Relaxed crystal structures

InAl2As3 (Imm2), relaxed in r2SCAN:
{"group": "Imm2", "cell": {"a": 4.109, "b": 12.333, "c": 5.815}, "sites": [["In", "2a", 0, 0, 0], ["Al", "4d", 0, 0.3312, 0.9991], ["As", "2b", 0, 0.5, 0.2215], ["As", "4d", 0, 0.1751, 0.2623]]}

Ga2AlAs3 (Imm2), relaxed in r2SCAN:
{"group": "Imm2", "cell": {"a": 4.013, "b": 12.039, "c": 5.664}, "sites": [["Al", "2a", 0, 0, 0], ["Ga", "4d", 0, 0.3331, 0.001], ["As", "2b", 0, 0.5, 0.2507], ["As", "4d", 0, 0.1666, 0.2507]]}

In4AlP5 (I-4), relaxed in r2SCAN:
{"group": "I-4", "cell": {"a": 9.191, "c": 5.816}, "sites": [["Al", "2a", 0, 0, 0], ["In", "8g", 0.2038, 0.399, 0], ["P", "8g", 0.0938, 0.1906, 0.234], ["P", "2d", 0, 0.5, 0.75]]}

InAlTe3 (Cc), relaxed in r2SCAN:
{"group": "Cc", "cell": {"a": 7.474, "b": 13.215, "c": 7.397, "beta": 106.3}, "sites": [["Al", "4a", 0, 0.4172, 0], ["In", "4a", -0.0303, 0.7514, -0.0076], ["Te", "4a", 0.3386, 0.0713, 0.1278], ["Te", "4a", 0.3541, 0.4232, 0.1356], ["Te", "4a", 0.3679, 0.7436, 0.0933]]}

Ga5Al3As8 (P-4), relaxed in r2SCAN:
{"group": "P-4", "cell": {"a": 5.675, "c": 11.33}, "sites": [["Ga", "1a", 0, 0, 0], ["Ga", "1b", 0, 0, 0.5], ["Ga", "1c", 0.5, 0.5, 0], ["Al", "1d", 0.5, 0.5, 0.5], ["Al", "2g", 0, 0.5, 0.25], ["Ga", "2g", 0, 0.5, 0.7503], ["As", "4h", 0.2501, 0.2502, 0.125], ["As", "4h", 0.2501, 0.2502, 0.6251]]}

Ga7Al4As11 (Imm2), relaxed in r2SCAN:
{"group": "Imm2", "cell": {"a": 4.011, "b": 44.128, "c": 5.67}, "sites": [["Ga", "2a", 0, 0, 0], ["Ga", "4d", 0, 0.091, 0.0004], ["Al", "4d", 0, 0.1818, -0.0007], ["Ga", "4d", 0, 0.2727, 0.0003], ["Ga", "4d", 0, 0.3637, 0.0003], ["Al", "4d", 0, 0.4545, -0.0003], ["As", "4d", 0, 0.0455, 0.2504], ["As", "4d", 0, 0.1364, 0.2501], ["As", "4d", 0, 0.2272, 0.25], ["As", "4d", 0, 0.3182, 0.2502], ["As", "4d", 0, 0.4091, 0.2501], ["As", "2b", 0, 0.5, 0.2493]]}

Ga2AlAs3 (Cc), relaxed in r2SCAN:
{"group": "Cc", "cell": {"a": 6.942, "b": 12.036, "c": 6.942, "beta": 109.39}, "sites": [["Al", "4a", 0, 0.0834, 0], ["Ga", "4a", 0.0008, 0.4167, 0.0005], ["Ga", "4a", 0.0006, 0.7498, 0.0006], ["As", "4a", 0.3752, 0.0833, 0.1254], ["As", "4a", 0.3757, 0.4166, 0.1253], ["As", "4a", 0.3757, 0.7501, 0.1255]]}

Ga7Al4As11 (R3m), relaxed in r2SCAN:
{"group": "R3m", "cell": {"a": 4.011, "c": 108.019}, "sites": [["Al", "3a", 0, 0, 0], ["Al", "3a", 0, 0, 0.0911], ["Ga", "3a", 0, 0, 0.182], ["Ga", "3a", 0, 0, 0.2728], ["Al", "3a", 0, 0, 0.3637], ["Ga", "3a", 0, 0, 0.4548], ["Ga", "3a", 0, 0, 0.5456], ["Ga", "3a", 0, 0, 0.6364], ["Al", "3a", 0, 0, 0.7274], ["Ga", "3a", 0, 0, 0.8184], ["Ga", "3a", 0, 0, 0.9092], ["As", "3a", 0, 0, 0.0228], ["As", "3a", 0, 0, 0.1138], ["As", "3a", 0, 0, 0.2047], ["As", "3a", 0, 0, 0.2955], ["As", "3a", 0, 0, 0.3865], ["As", "3a", 0, 0, 0.4775], ["As", "3a", 0, 0, 0.5683], ["As", "3a", 0, 0, 0.6591], ["As", "3a", 0, 0, 0.7502], ["As", "3a", 0, 0, 0.8411], ["As", "3a", 0, 0, 0.9319]]}

Ga7Al4As11 (P3m1), relaxed in r2SCAN:
{"group": "P3m1", "cell": {"a": 4.01, "c": 36.023}, "sites": [["Al", "1a", 0, 0, 0], ["Al", "1b", "1/3", "2/3", 0.0913], ["Al", "1a", 0, 0, 0.1827], ["Al", "1b", "1/3", "2/3", 0.2738], ["Ga", "1c", "2/3", "1/3", 0.3648], ["Ga", "1a", 0, 0, 0.4555], ["Ga", "1b", "1/3", "2/3", 0.5462], ["Ga", "1c", "2/3", "1/3", 0.637], ["Ga", "1a", 0, 0, 0.7277], ["Ga", "1b", "1/3", "2/3", 0.8184], ["Ga", "1c", "2/3", "1/3", 0.9092], ["As", "1a", 0, 0, 0.0683], ["As", "1b", "1/3", "2/3", 0.1597], ["As", "1a", 0, 0, 0.2511], ["As", "1b", "1/3", "2/3", 0.342], ["As", "1c", "2/3", "1/3", 0.4329], ["As", "1a", 0, 0, 0.5236], ["As", "1b", "1/3", "2/3", 0.6143], ["As", "1c", "2/3", "1/3", 0.7051], ["As", "1a", 0, 0, 0.7958], ["As", "1b", "1/3", "2/3", 0.8865], ["As", "1c", "2/3", "1/3", 0.9775]]}
